Relaxed structures from a DFT study of an adlayer of CH2CHCH2 on Co/Si-terminated CoSi(100)

They can include metastable forms and reference structures, such as a clean host or a free molecule. Learned potentials proposed many of the starting structures, and made any amorphous part.

A slab (C24Co48H40Si48), relaxed in rev-vdW-DF2 with the first 48 atoms held:
160
Lattice="12.4992 0 0 -3.1248 9.3744 0 0 0 27.5" pbc="T T F"
Co 0 2.219 6
Co 6.25 2.219 6
Co 3.125 5.344 6
Co 9.374 5.344 6
Co 0 8.469 6
Co 6.25 8.469 6
Si 0.983 0 6.055
Si 7.232 0 6.055
Si 4.107 3.125 6.055
Si 10.357 3.125 6.055
Si 0.983 6.25 6.055
Si 7.232 6.25 6.055
Si 4.687 0.58 6.874
Si 10.937 0.58 6.874
Co 2.468 1.562 6.929
Co 8.718 1.562 6.929
Si 1.562 3.704 6.874
Si 7.812 3.704 6.874
Co -0.657 4.687 6.929
Co 5.593 4.687 6.929
Si -1.562 6.829 6.874
Si 4.687 6.829 6.874
Co 2.468 7.812 6.929
Co 8.718 7.812 6.929
Co 4.687 2.468 8.21
Co 10.937 2.468 8.21
Co 1.562 5.593 8.21
Co 7.812 5.593 8.21
Co -1.562 8.718 8.21
Co 4.687 8.718 8.21
Si 0.58 1.562 8.264
Si 6.829 1.562 8.264
Si 3.704 4.687 8.264
Si 9.954 4.687 8.264
Si 0.58 7.812 8.264
Si 6.829 7.812 8.264
Co 5.344 0 9.138
Co 11.594 0 9.138
Si 3.125 0.983 9.084
Si 9.374 0.983 9.084
Co 2.219 3.125 9.138
Co 8.469 3.125 9.138
Si 0 4.107 9.084
Si 6.25 4.107 9.084
Co -0.906 6.25 9.138
Co 5.344 6.25 9.138
Si 3.125 7.232 9.084
Si 9.374 7.232 9.084
Co 0.016 2.233 10.412
Co 6.282 2.223 10.398
Co 3.134 5.352 10.405
Co 9.395 5.359 10.419
Co 0.015 8.465 10.42
Co 6.269 8.492 10.428
Si 7.241 0.013 10.48
Si 4.111 3.114 10.467
Si 10.358 3.135 10.493
Si 0.979 6.235 10.502
Si 7.228 6.247 10.488
Si -2.142 9.356 10.488
Si 4.716 0.532 11.31
Si 10.967 0.555 11.327
Co 2.491 1.493 11.338
Si 1.577 3.689 11.307
Si 7.803 3.688 11.306
Co 5.58 4.659 11.336
Si -1.531 6.8 11.329
Si 4.693 6.823 11.305
Co 2.481 7.795 11.299
Co 8.722 1.556 11.385
Co -0.635 4.666 11.38
Co 8.732 7.757 11.398
Co 4.729 2.41 12.509
Co 10.961 2.464 12.563
Co 1.599 5.607 12.614
Co 7.786 5.553 12.557
Co -1.527 8.704 12.571
Co 4.719 8.753 12.569
Si 6.835 1.546 12.829
Si 0.568 1.578 12.763
Si 3.723 4.651 12.758
Si 9.986 4.664 12.827
Si 0.625 7.803 12.833
Si 6.813 7.828 12.782
Co 2.308 3.025 13.329
Co 8.474 3.11 13.46
Co -0.865 6.2 13.524
Co 5.271 6.217 13.467
Si 3.2 7.159 13.477
Co 8.564 9.261 13.467
Si 3.289 0.897 13.614
Si 9.532 0.916 13.629
Si 6.284 4.026 13.646
Si 9.498 7.021 13.597
Co 2.295 9.211 13.556
Si 0.172 3.997 13.68
H 2.433 2.863 15.063
H 7.584 6.389 15.081
C 2.529 1.71 15.243
C 8.507 6.963 15.242
H 1.507 1.351 15.309
H 4.487 3.834 15.273
C 4.203 6.511 15.269
H -0.485 8.04 15.261
C 12.299 0.011 15.449
C 8.412 2.445 15.438
H 5.564 2.476 15.427
C 5.55 3.572 15.407
C 8.879 3.757 15.389
H 5.402 8.286 15.38
C 8.186 8.405 15.393
C 9.294 1.268 15.525
H 9.941 3.954 15.533
H 3.174 6.942 15.475
C -0.662 6.977 15.478
H -2.284 9.077 15.476
C 5.635 0.018 15.578
C 0.079 3.889 15.623
H 1.813 5.262 15.622
H 0.3 6.461 15.559
H 6.685 0.309 15.743
H 5.015 0.917 15.696
H 7.379 2.266 15.714
H 8.222 4.563 15.698
H 4.096 5.516 15.715
H 7.199 8.657 15.754
H 12.083 0.972 15.917
H 10.291 1.545 15.895
H -0.019 2.838 15.937
H -0.832 4.402 15.962
C 5.128 7.414 15.972
H 9.051 6.516 16.083
H 8.862 0.498 16.173
C 1.293 4.522 16.243
H 1.127 7.947 16.52
C 3.124 1.665 16.609
C 6.064 4.125 16.69
H 6.305 5.189 16.706
C -1.42 6.897 16.739
C 2.072 8.47 16.655
H 3.962 2.331 16.82
H -2.137 7.706 16.9
C 5.549 7.308 17.241
H 1.808 0.234 17.494
C 1.78 4.273 17.462
C 2.657 0.908 17.611
H 6.213 8.058 17.68
C 6.232 3.42 17.816
H 2.664 4.798 17.834
H -0.562 5.241 17.814
C -1.285 6.052 17.782
H 6.027 2.346 17.869
H 5.234 6.494 17.895
C 2.672 8.344 17.851
H 1.329 3.535 18.129
H 3.59 8.883 18.098
H 3.138 0.925 18.59
H 2.241 7.71 18.629
H 6.605 3.893 18.727
H -1.893 6.204 18.677

A slab (C24Co48H40Si48), relaxed in rev-vdW-DF2 with the first 48 atoms held:
160
Lattice="12.4992 0 0 -3.1248 9.3744 0 0 0 27.5" pbc="T T F"
Co 0 2.219 6
Co 6.25 2.219 6
Co 3.125 5.344 6
Co 9.374 5.344 6
Co 0 8.469 6
Co 6.25 8.469 6
Si 0.983 0 6.055
Si 7.232 0 6.055
Si 4.107 3.125 6.055
Si 10.357 3.125 6.055
Si 0.983 6.25 6.055
Si 7.232 6.25 6.055
Si 4.687 0.58 6.874
Si 10.937 0.58 6.874
Co 2.468 1.562 6.929
Co 8.718 1.562 6.929
Si 1.562 3.704 6.874
Si 7.812 3.704 6.874
Co -0.657 4.687 6.929
Co 5.593 4.687 6.929
Si -1.562 6.829 6.874
Si 4.687 6.829 6.874
Co 2.468 7.812 6.929
Co 8.718 7.812 6.929
Co 4.687 2.468 8.21
Co 10.937 2.468 8.21
Co 1.562 5.593 8.21
Co 7.812 5.593 8.21
Co -1.562 8.718 8.21
Co 4.687 8.718 8.21
Si 0.58 1.562 8.264
Si 6.829 1.562 8.264
Si 3.704 4.687 8.264
Si 9.954 4.687 8.264
Si 0.58 7.812 8.264
Si 6.829 7.812 8.264
Co 5.344 0 9.138
Co 11.594 0 9.138
Si 3.125 0.983 9.084
Si 9.374 0.983 9.084
Co 2.219 3.125 9.138
Co 8.469 3.125 9.138
Si 0 4.107 9.084
Si 6.25 4.107 9.084
Co -0.906 6.25 9.138
Co 5.344 6.25 9.138
Si 3.125 7.232 9.084
Si 9.374 7.232 9.084
Co 0.015 2.226 10.412
Co 6.275 2.22 10.397
Co 3.123 5.349 10.398
Co 9.399 5.365 10.416
Co 0.012 8.467 10.421
Co 6.272 8.499 10.417
Si 7.235 0.005 10.484
Si 4.104 3.104 10.468
Si 10.358 3.131 10.493
Si 0.977 6.237 10.521
Si 7.23 6.254 10.485
Si -2.141 9.351 10.503
Si 4.71 0.525 11.317
Si 10.968 0.556 11.325
Si 1.565 3.691 11.31
Si 7.803 3.685 11.3
Co 5.592 4.641 11.317
Si -1.533 6.805 11.327
Si 4.673 6.821 11.29
Co 2.473 7.787 11.329
Co 2.491 1.484 11.353
Co 8.72 1.55 11.382
Co -0.633 4.659 11.361
Co 8.738 7.761 11.398
Co 4.729 2.415 12.507
Co 7.822 5.557 12.537
Co 10.956 2.461 12.566
Co 1.604 5.605 12.635
Co -1.512 8.698 12.602
Co 4.724 8.728 12.554
Si 3.71 4.668 12.716
Si 6.833 1.535 12.817
Si 0.569 1.576 12.765
Si 9.986 4.655 12.817
Si 6.829 7.83 12.8
Si 0.632 7.801 12.883
Co 2.305 3.032 13.329
Co 5.367 6.18 13.348
Co 8.45 3.105 13.451
Co -0.856 6.174 13.486
Co 8.544 9.267 13.474
Si 9.511 0.905 13.604
Si 9.524 7.043 13.628
Si 3.267 7.176 13.643
Co 2.291 9.231 13.554
Si 3.332 0.898 13.657
Si 0.179 3.992 13.732
Si 6.282 4.039 13.652
H 2.387 2.839 15.009
H 5.146 5.866 14.966
H 7.687 6.279 15.142
C 2.525 1.682 15.236
H 1.51 1.289 15.284
H 4.447 3.901 15.259
C 4.175 6.462 15.258
C 8.536 6.958 15.28
C 8.062 8.368 15.348
C 8.28 2.371 15.394
H 5.455 2.501 15.423
C 5.496 3.595 15.411
C 8.8 3.667 15.395
H 0.134 6.205 15.37
C 12.082 0.057 15.484
C 9.098 1.147 15.474
H 9.867 3.816 15.548
C -0.942 6.459 15.469
H 7.236 2.235 15.646
H 3.523 5.638 15.59
H 7.021 8.527 15.609
H 3.629 9.076 15.557
C 2.547 9.29 15.566
H 0.258 2.554 15.681
C 0.01 3.622 15.661
H 8.176 4.487 15.739
H -2.501 9.181 15.659
H 8.528 0.337 15.938
H 5.57 0.944 15.934
H 11.75 1.001 15.913
H -1.495 5.606 15.879
H 10.023 1.314 16.04
H -1.02 3.697 16.03
H -0.532 8.525 16.057
H 1.97 4.46 16.245
H 9.112 6.653 16.162
H 1.707 7.351 16.216
H 5.463 7.964 16.188
C 4.687 7.236 16.414
C -1.049 7.608 16.353
C 1.904 8.381 16.537
C 3.046 1.763 16.633
C 0.93 4.351 16.579
C 5.987 4.143 16.707
H 4.087 2.038 16.789
H 6.08 5.23 16.784
H 1.2 1.361 17.619
C -1.621 7.563 17.572
C 2.265 1.589 17.705
C 4.355 7.029 17.693
H 6.209 2.334 17.82
C 6.269 3.426 17.802
C 0.603 4.828 17.786
C 1.642 8.695 17.812
H -2.108 6.656 17.941
H 3.623 6.271 17.982
H 4.969 0.316 18.214
H -0.412 4.739 18.182
H -1.598 8.423 18.242
H 1.339 5.322 18.423
H 4.799 7.621 18.495
H 1.204 7.968 18.497
H 2.671 1.674 18.715
H 6.594 3.912 18.724

A slab (C24Co48H40Si48), relaxed in rev-vdW-DF2 with the first 48 atoms held:
160
Lattice="12.4992 0 0 -3.1248 9.3744 0 0 0 27.5" pbc="T T F"
Co 0 2.219 6
Co 6.25 2.219 6
Co 3.125 5.344 6
Co 9.374 5.344 6
Co 0 8.469 6
Co 6.25 8.469 6
Si 0.983 0 6.055
Si 7.232 0 6.055
Si 4.107 3.125 6.055
Si 10.357 3.125 6.055
Si 0.983 6.25 6.055
Si 7.232 6.25 6.055
Si 4.687 0.58 6.874
Si 10.937 0.58 6.874
Co 2.468 1.562 6.929
Co 8.718 1.562 6.929
Si 1.562 3.704 6.874
Si 7.812 3.704 6.874
Co -0.657 4.687 6.929
Co 5.593 4.687 6.929
Si -1.562 6.829 6.874
Si 4.687 6.829 6.874
Co 2.468 7.812 6.929
Co 8.718 7.812 6.929
Co 4.687 2.468 8.21
Co 10.937 2.468 8.21
Co 1.562 5.593 8.21
Co 7.812 5.593 8.21
Co -1.562 8.718 8.21
Co 4.687 8.718 8.21
Si 0.58 1.562 8.264
Si 6.829 1.562 8.264
Si 3.704 4.687 8.264
Si 9.954 4.687 8.264
Si 0.58 7.812 8.264
Si 6.829 7.812 8.264
Co 5.344 0 9.138
Co 11.594 0 9.138
Si 3.125 0.983 9.084
Si 9.374 0.983 9.084
Co 2.219 3.125 9.138
Co 8.469 3.125 9.138
Si 0 4.107 9.084
Si 6.25 4.107 9.084
Co -0.906 6.25 9.138
Co 5.344 6.25 9.138
Si 3.125 7.232 9.084
Si 9.374 7.232 9.084
Co 0.007 2.232 10.416
Co 6.284 2.24 10.412
Co 3.131 5.335 10.418
Co 9.389 5.342 10.423
Co 0.022 8.463 10.409
Co 6.272 8.497 10.418
Si 0.992 0 10.457
Si 7.243 0.026 10.47
Si 4.109 3.122 10.482
Si 10.35 3.134 10.523
Si 0.979 6.213 10.505
Si 7.23 6.23 10.488
Si 4.721 0.537 11.3
Si 10.967 0.557 11.32
Co 2.486 1.49 11.348
Si 1.554 3.676 11.326
Si 7.804 3.698 11.34
Si -1.526 6.792 11.31
Si 4.706 6.813 11.298
Co 2.473 7.792 11.282
Co 8.72 7.798 11.273
Co 8.715 1.553 11.416
Co -0.658 4.675 11.422
Co 5.589 4.683 11.399
Co 4.715 2.398 12.519
Co -1.511 8.698 12.532
Co 4.729 8.72 12.537
Co 10.946 2.411 12.601
Co 1.581 5.586 12.642
Co 7.825 5.601 12.61
Si 0.552 1.518 12.746
Si 6.828 1.534 12.827
Si 3.706 4.625 12.773
Si 0.595 7.83 12.766
Si 6.85 7.848 12.758
Si 10 4.623 12.896
Si 9.461 7.122 13.338
Co 2.263 3.016 13.356
Si 3.199 7.156 13.377
Co 8.403 3.13 13.518
Si 9.538 0.842 13.634
Si 3.309 0.87 13.613
Co 5.361 6.254 13.585
Co 8.561 9.147 13.568
Co 2.295 9.192 13.55
Si 6.216 4 13.715
Co -0.869 6.206 13.669
Si 0.103 3.94 13.762
H 2.277 2.643 15.082
H 1.367 7.238 15.141
C 2.465 1.496 15.25
H 5.397 2.369 15.249
C 0.563 6.518 15.243
H 1.472 1.04 15.252
H 4.293 3.693 15.287
C 6.595 6.308 15.31
C 4.157 6.411 15.314
H 7.537 6.841 15.255
C 8.233 2.286 15.426
C 5.354 3.447 15.448
C 5.419 7.063 15.416
H 5.456 8.147 15.429
C 9.173 1.149 15.486
H 0.17 2.302 15.475
C 8.689 3.608 15.482
C -0.713 7.05 15.509
H -0.851 8.134 15.537
H 7.198 2.051 15.648
C -0.156 3.336 15.632
H 4.028 5.384 15.633
C -1.804 6.162 15.567
H 3.285 7.018 15.589
H -2.609 8.859 15.583
C 8.835 9.157 15.646
C 2.628 9.297 15.624
H 5.321 0.922 15.72
H 9.742 3.763 15.679
H 0.862 5.559 15.652
H 3.721 9.37 15.665
H 11.913 0.862 15.819
H 11.271 3.26 15.846
H 8.062 4.417 15.838
H 6.621 5.344 15.803
H 9.696 6.551 15.77
H 10.142 1.474 15.883
H -1.633 5.163 15.949
H 8.825 0.326 16.118
C 2.992 1.444 16.643
C 0.561 3.854 16.828
H 1.657 3.893 16.766
C 2.132 8.547 16.794
C 8.266 8.483 16.831
H 3.96 1.898 16.853
C 5.732 3.701 16.871
H 8.409 7.401 16.923
H 1.051 8.545 16.947
H 6.72 3.358 17.192
H 1.318 0.469 17.548
H 3.925 4.583 17.605
C 2.311 0.908 17.666
H 3.979 7.949 17.701
C 2.886 7.957 17.743
C 4.94 4.235 17.813
H 10.664 0.785 17.943
C 7.69 9.078 17.892
C -0.015 4.208 17.985
H -1.1 4.171 18.122
H 2.424 7.487 18.614
H 2.741 0.898 18.669
H 5.285 4.338 18.843
H 0.578 4.543 18.836
H 7.371 8.496 18.758

A slab (C24Co48H40Si48), relaxed in rev-vdW-DF2 with the first 48 atoms held:
160
Lattice="12.4992 0 0 -3.1248 9.3744 0 0 0 27.5" pbc="T T F"
Co 0 2.219 6
Co 6.25 2.219 6
Co 3.125 5.344 6
Co 9.374 5.344 6
Co 0 8.469 6
Co 6.25 8.469 6
Si 0.983 0 6.055
Si 7.232 0 6.055
Si 4.107 3.125 6.055
Si 10.357 3.125 6.055
Si 0.983 6.25 6.055
Si 7.232 6.25 6.055
Si 4.687 0.58 6.874
Si 10.937 0.58 6.874
Co 2.468 1.562 6.929
Co 8.718 1.562 6.929
Si 1.562 3.704 6.874
Si 7.812 3.704 6.874
Co -0.657 4.687 6.929
Co 5.593 4.687 6.929
Si -1.562 6.829 6.874
Si 4.687 6.829 6.874
Co 2.468 7.812 6.929
Co 8.718 7.812 6.929
Co 4.687 2.468 8.21
Co 10.937 2.468 8.21
Co 1.562 5.593 8.21
Co 7.812 5.593 8.21
Co -1.562 8.718 8.21
Co 4.687 8.718 8.21
Si 0.58 1.562 8.264
Si 6.829 1.562 8.264
Si 3.704 4.687 8.264
Si 9.954 4.687 8.264
Si 0.58 7.812 8.264
Si 6.829 7.812 8.264
Co 5.344 0 9.138
Co 11.594 0 9.138
Si 3.125 0.983 9.084
Si 9.374 0.983 9.084
Co 2.219 3.125 9.138
Co 8.469 3.125 9.138
Si 0 4.107 9.084
Si 6.25 4.107 9.084
Co -0.906 6.25 9.138
Co 5.344 6.25 9.138
Si 3.125 7.232 9.084
Si 9.374 7.232 9.084
Co 0.016 2.228 10.412
Co 6.265 2.219 10.403
Co 3.138 5.349 10.402
Co 9.389 5.354 10.417
Co 0.017 8.489 10.419
Co 6.277 8.484 10.421
Si 7.244 0.006 10.467
Si 4.105 3.112 10.494
Si 10.352 3.122 10.493
Si 0.978 6.235 10.488
Si 7.231 6.24 10.494
Si -2.142 9.369 10.504
Si 10.967 0.544 11.322
Si 4.722 0.552 11.312
Si 1.563 3.683 11.31
Si 7.788 3.686 11.31
Co 5.583 4.656 11.329
Si -1.528 6.8 11.31
Si 4.703 6.802 11.307
Co 2.48 7.793 11.275
Co 2.474 1.527 11.398
Co 8.716 1.541 11.371
Co -0.64 4.651 11.372
Co 8.739 7.752 11.399
Co 4.731 8.726 12.54
Co 4.713 2.421 12.573
Co 10.954 2.438 12.555
Co 1.615 5.59 12.576
Co 7.792 5.554 12.571
Co -1.522 8.686 12.578
Si 0.579 1.556 12.823
Si 6.833 1.558 12.808
Si 3.751 4.608 12.799
Si 9.972 4.671 12.794
Si 0.631 7.819 12.805
Si 6.825 7.789 12.789
Co 2.228 3.075 13.45
Co 8.466 3.095 13.444
Si 3.192 7.147 13.429
Co -0.766 6.175 13.468
Co 5.259 6.191 13.496
Co 2.332 9.209 13.501
Co 8.539 9.252 13.462
Si 3.302 0.828 13.63
Si 9.506 0.875 13.602
Si 9.563 7.041 13.606
Si 0.122 4.011 13.711
Si 6.306 4.024 13.761
H 0.557 7.655 15.121
H 7.82 6.329 15.226
C 4.068 6.517 15.236
H 11.164 2.927 15.308
C 8.689 6.991 15.314
C 12.218 0.13 15.431
C 1.965 2.295 15.36
C 8.251 2.311 15.358
C 2.449 3.607 15.4
C 8.666 3.647 15.398
C -0.047 6.765 15.353
H 5.678 7.941 15.373
C 8.238 8.406 15.415
C 5.804 0.014 15.536
C 2.869 1.133 15.48
C 9.14 1.138 15.484
H 0.915 2.116 15.54
H 7.204 2.085 15.523
H 5.039 2.814 15.474
C -0.661 3.766 15.523
H -1.289 4.676 15.53
H 3.222 7.218 15.452
H -2.335 9.355 15.453
H 5.588 1.088 15.559
C 5.671 3.696 15.644
H 7.958 4.427 15.649
H 3.765 9.261 15.625
H 3.484 3.735 15.681
H 9.678 3.892 15.683
H 1.804 4.44 15.663
H 5.003 4.554 15.688
H 3.7 5.584 15.665
H 0.674 5.997 15.667
H 7.228 8.58 15.77
H 11.875 1.06 15.877
C 5.258 7.078 15.888
H 2.437 0.287 16.023
H 8.662 0.329 16.047
H 3.797 1.417 15.987
H 10.09 1.388 15.969
H 9.319 6.637 16.143
H -1.619 7.962 16.25
C -0.946 7.131 16.455
C 2.008 8.736 16.679
H 0.926 8.825 16.753
C -0.126 3.613 16.915
C 6.27 3.6 17.015
C 5.768 6.695 17.073
H 0.705 4.25 17.224
H 6.964 4.386 17.321
H 6.643 7.192 17.498
H 5.246 1.863 17.728
H 10.993 2.155 17.655
H 5.318 5.896 17.663
C -0.994 6.645 17.708
C 2.602 8.09 17.699
C -0.65 2.806 17.847
H 3.683 7.97 17.77
C 5.934 2.684 17.933
H -0.363 5.829 18.054
H -1.683 7.076 18.439
H 1.999 7.683 18.514
H 6.359 2.721 18.937
H -0.245 2.787 18.86

A slab (C27Co48H45Si48), relaxed in rev-vdW-DF2 with the first 48 atoms held:
168
Lattice="12.4992 0 0 -3.1248 9.3744 0 0 0 27.5" pbc="T T F"
Co 0 2.219 6
Co 6.25 2.219 6
Co 3.125 5.344 6
Co 9.374 5.344 6
Co 0 8.469 6
Co 6.25 8.469 6
Si 0.983 0 6.055
Si 7.232 0 6.055
Si 4.107 3.125 6.055
Si 10.357 3.125 6.055
Si 0.983 6.25 6.055
Si 7.232 6.25 6.055
Si 4.687 0.58 6.874
Si 10.937 0.58 6.874
Co 2.468 1.562 6.929
Co 8.718 1.562 6.929
Si 1.562 3.704 6.874
Si 7.812 3.704 6.874
Co -0.657 4.687 6.929
Co 5.593 4.687 6.929
Si -1.562 6.829 6.874
Si 4.687 6.829 6.874
Co 2.468 7.812 6.929
Co 8.718 7.812 6.929
Co 4.687 2.468 8.21
Co 10.937 2.468 8.21
Co 1.562 5.593 8.21
Co 7.812 5.593 8.21
Co -1.562 8.718 8.21
Co 4.687 8.718 8.21
Si 0.58 1.562 8.264
Si 6.829 1.562 8.264
Si 3.704 4.687 8.264
Si 9.954 4.687 8.264
Si 0.58 7.812 8.264
Si 6.829 7.812 8.264
Co 5.344 0 9.138
Co 11.594 0 9.138
Si 3.125 0.983 9.084
Si 9.374 0.983 9.084
Co 2.219 3.125 9.138
Co 8.469 3.125 9.138
Si 0 4.107 9.084
Si 6.25 4.107 9.084
Co -0.906 6.25 9.138
Co 5.344 6.25 9.138
Si 3.125 7.232 9.084
Si 9.374 7.232 9.084
Co -0.021 2.212 10.439
Co 6.259 2.213 10.419
Co 3.161 5.345 10.409
Co 9.384 5.356 10.41
Si 1.002 6.25 10.446
Co 0.017 8.481 10.402
Co 6.285 8.505 10.426
Si 0.973 0.004 10.487
Si 7.236 0.007 10.485
Si 4.109 3.11 10.496
Si 10.339 3.081 10.547
Si 7.224 6.253 10.491
Si 4.684 0.556 11.322
Co 2.464 1.531 11.339
Si 1.599 3.683 11.28
Si 7.778 3.673 11.312
Co 5.594 4.645 11.348
Co -0.633 4.651 11.274
Si -1.52 6.808 11.277
Si 4.727 6.764 11.333
Co 2.484 7.768 11.315
Si 10.952 0.594 11.384
Co 8.743 1.547 11.433
Co 8.716 7.774 11.396
Co 7.819 5.542 12.545
Co 1.647 5.617 12.519
Co 4.682 8.649 12.517
Co -1.53 8.683 12.545
Co 4.672 2.449 12.586
Si 9.982 4.724 12.687
Si 0.58 7.818 12.737
Si 0.622 1.507 12.818
Si 6.82 1.582 12.812
Si 6.81 7.783 12.826
Co 10.947 2.507 12.886
Si 3.773 4.647 12.872
Co 2.18 3.079 13.447
Si 0.155 4.068 13.377
Co -0.81 6.11 13.435
Co 2.249 9.278 13.388
Co 8.486 3.144 13.501
Si 9.572 7.059 13.52
Co 8.55 9.289 13.478
Co 5.444 6.08 13.601
Si 3.214 7.116 13.566
Si 9.315 0.79 13.669
Si 3.287 0.909 13.773
Si 6.326 3.981 13.898
C 10.68 2.82 15.027
H 9.443 5.081 15.028
H 2.113 8.898 15.102
H -1.852 9.104 15.14
H 5.707 2.062 15.191
C 1.272 3.58 15.224
C 8.729 4.287 15.209
H 7.83 6.611 15.156
C 8.794 7.118 15.245
C 0.261 0.088 15.305
H 11.213 3.743 15.266
H 0.38 4.258 15.296
C 2.826 7.992 15.287
C 9.279 3.019 15.382
H 0.518 6.077 15.408
H -0.462 7.552 15.42
H 5.827 8.547 15.361
C 8.931 0.262 15.504
H 11.158 1.961 15.497
C 5.699 3.112 15.539
H 4.636 3.402 15.54
C -0.506 6.455 15.458
H 3.801 8.443 15.47
C 8.608 8.557 15.477
H 2.676 5.219 15.619
H 4.639 6.938 15.636
C 3.064 1.112 15.735
H 0.901 2.679 15.723
C 5.35 6.117 15.726
H 0.178 1.059 15.791
H 3.694 2.007 15.804
H 7.858 4.611 15.778
H 2.05 1.453 15.899
H 9.859 0.534 16.01
H 8.758 2.329 16.033
C 2.268 4.298 16.041
H 9.358 6.631 16.046
H 4.789 5.237 16.052
H 7.799 8.848 16.129
H 6.883 0.92 16.179
C 7.883 0.638 16.504
H 1.29 7.118 16.617
C 2.332 7.412 16.576
H 6.775 7.508 16.602
C -1.132 6.076 16.739
C 6.283 6.557 16.779
C 3.446 0.235 16.861
C 6.207 3.154 16.95
H 4.509 0.023 16.992
H 7.228 3.486 17.139
H -1.793 6.836 17.171
C 2.597 3.954 17.295
H -0.229 4.194 17.275
C -0.918 5.001 17.525
C 3.045 7.282 17.702
H 1.537 0.007 17.785
C 8.152 0.617 17.816
H 2.198 3.056 17.774
H 4.092 7.562 17.796
C -0.514 9.176 17.817
H 4.48 2.358 17.927
H 3.279 4.572 17.88
C 5.496 2.742 18.006
C 6.474 6.064 18.019
H 9.142 0.339 18.191
H 5.989 5.161 18.379
H -1.43 4.914 18.485
H 7.389 0.862 18.555
H 2.564 6.861 18.588
H 7.114 6.605 18.721
H -0.146 8.592 18.663
H 5.927 2.768 19.01

A slab (C27Co48H45Si48), relaxed in rev-vdW-DF2 with the first 48 atoms held:
168
Lattice="12.4992 0 0 -3.1248 9.3744 0 0 0 27.5" pbc="T T F"
Co 0 2.219 6
Co 6.25 2.219 6
Co 3.125 5.344 6
Co 9.374 5.344 6
Co 0 8.469 6
Co 6.25 8.469 6
Si 0.983 0 6.055
Si 7.232 0 6.055
Si 4.107 3.125 6.055
Si 10.357 3.125 6.055
Si 0.983 6.25 6.055
Si 7.232 6.25 6.055
Si 4.687 0.58 6.874
Si 10.937 0.58 6.874
Co 2.468 1.562 6.929
Co 8.718 1.562 6.929
Si 1.562 3.704 6.874
Si 7.812 3.704 6.874
Co -0.657 4.687 6.929
Co 5.593 4.687 6.929
Si -1.562 6.829 6.874
Si 4.687 6.829 6.874
Co 2.468 7.812 6.929
Co 8.718 7.812 6.929
Co 4.687 2.468 8.21
Co 10.937 2.468 8.21
Co 1.562 5.593 8.21
Co 7.812 5.593 8.21
Co -1.562 8.718 8.21
Co 4.687 8.718 8.21
Si 0.58 1.562 8.264
Si 6.829 1.562 8.264
Si 3.704 4.687 8.264
Si 9.954 4.687 8.264
Si 0.58 7.812 8.264
Si 6.829 7.812 8.264
Co 5.344 0 9.138
Co 11.594 0 9.138
Si 3.125 0.983 9.084
Si 9.374 0.983 9.084
Co 2.219 3.125 9.138
Co 8.469 3.125 9.138
Si 0 4.107 9.084
Si 6.25 4.107 9.084
Co -0.906 6.25 9.138
Co 5.344 6.25 9.138
Si 3.125 7.232 9.084
Si 9.374 7.232 9.084
Co 0.001 2.223 10.407
Co 6.265 2.227 10.425
Co 3.162 5.345 10.41
Co 9.376 5.372 10.427
Co 0.011 8.467 10.401
Co 6.278 8.483 10.417
Si 7.235 0.004 10.493
Si 4.112 3.111 10.498
Si 10.341 3.116 10.5
Si 1 6.242 10.451
Si 7.225 6.243 10.524
Si -2.151 9.369 10.49
Si 4.674 0.554 11.309
Si 10.917 0.583 11.314
Co 2.472 1.525 11.311
Si 1.603 3.676 11.284
Co -0.631 4.662 11.268
Si -1.526 6.801 11.305
Si 4.725 6.767 11.328
Co 2.488 7.751 11.329
Co 8.72 1.552 11.432
Si 7.8 3.679 11.361
Co 5.608 4.644 11.357
Co 8.715 7.788 11.419
Co 1.641 5.595 12.524
Co 4.713 8.646 12.526
Co 4.664 2.442 12.59
Co 10.987 2.498 12.604
Co 7.826 5.557 12.621
Co -1.532 8.679 12.561
Si 10.001 4.737 12.72
Si 0.56 7.796 12.726
Si 0.639 1.515 12.794
Si 6.826 1.584 12.804
Si 3.747 4.645 12.85
Si 6.828 7.752 12.859
Co 2.264 9.294 13.329
Co 11.624 0.001 13.418
Si 0.176 4.025 13.4
Co 2.204 3.027 13.458
Co -0.791 6.039 13.511
Co 8.579 3.129 13.599
Co 5.391 6.082 13.579
Si 3.241 7.136 13.577
Si 9.562 7.149 13.619
Si 9.383 0.804 13.729
Si 3.234 0.867 13.797
Si 6.21 3.938 13.846
H 9.142 5.243 15.05
H 10.775 3.584 15.123
H 1.338 7.461 15.108
H 2.328 8.969 15.087
C -0.097 0.623 15.225
C 10.002 2.828 15.235
C 8.338 4.534 15.18
C 2.368 7.823 15.209
H 7.496 0.417 15.269
H 0.982 0.507 15.283
H 5.877 2.002 15.272
C 1.354 3.399 15.291
H 4.566 3.139 15.446
H 5.553 8.523 15.387
C 8.513 8.839 15.385
C 8.555 0.232 15.499
C 5.664 3.056 15.526
H 0.323 3.812 15.459
H 7.421 4.996 15.545
H 2.613 5.183 15.503
C 9.179 7.529 15.479
H -0.473 1.582 15.561
C 8.715 3.249 15.592
C -0.524 6.082 15.567
C 5.188 6.133 15.633
H -0.696 7.166 15.564
H 10.343 1.891 15.66
H 0.545 5.897 15.72
H 4.442 6.937 15.668
H 7.496 8.928 15.738
C 3.292 0.836 15.826
H 1.274 2.419 15.766
H 4.386 0.846 15.911
C 2.292 4.275 16.021
H 4.681 5.232 15.992
H 8.569 6.79 15.999
H -2.361 7.64 15.997
H 2.977 1.847 16.096
H 8.026 2.591 16.104
H 6.838 7.397 16.296
C 6.19 6.59 16.621
C 2.739 7.63 16.645
C -1.285 5.442 16.652
H 10.142 5.637 16.705
C -0.34 9.242 16.829
C 8.781 0.657 16.929
H 0.195 8.293 16.905
C 6.055 3.295 16.96
H 2.688 6.597 16.994
H 6.844 4.012 17.183
H 6.121 0.268 17.286
H 7.954 1.244 17.339
C 2.727 4.037 17.27
C 2.984 8.584 17.547
C -0.784 4.664 17.632
H 7.54 9.221 17.632
C 1.814 0.099 17.728
H 0.28 4.441 17.715
C 9.754 0.415 17.821
H 1.245 1.033 17.751
H 2.413 3.156 17.834
H 3.416 4.713 17.777
H 4.678 1.957 17.91
C 6.272 6.261 17.922
C 5.49 2.679 18.007
H 11.058 4.254 18.402
H 5.633 5.503 18.377
H -1.572 8.722 18.476
H 6.973 6.778 18.581
H 3.179 8.336 18.591
H 9.645 0.806 18.835
H 5.83 2.894 19.024
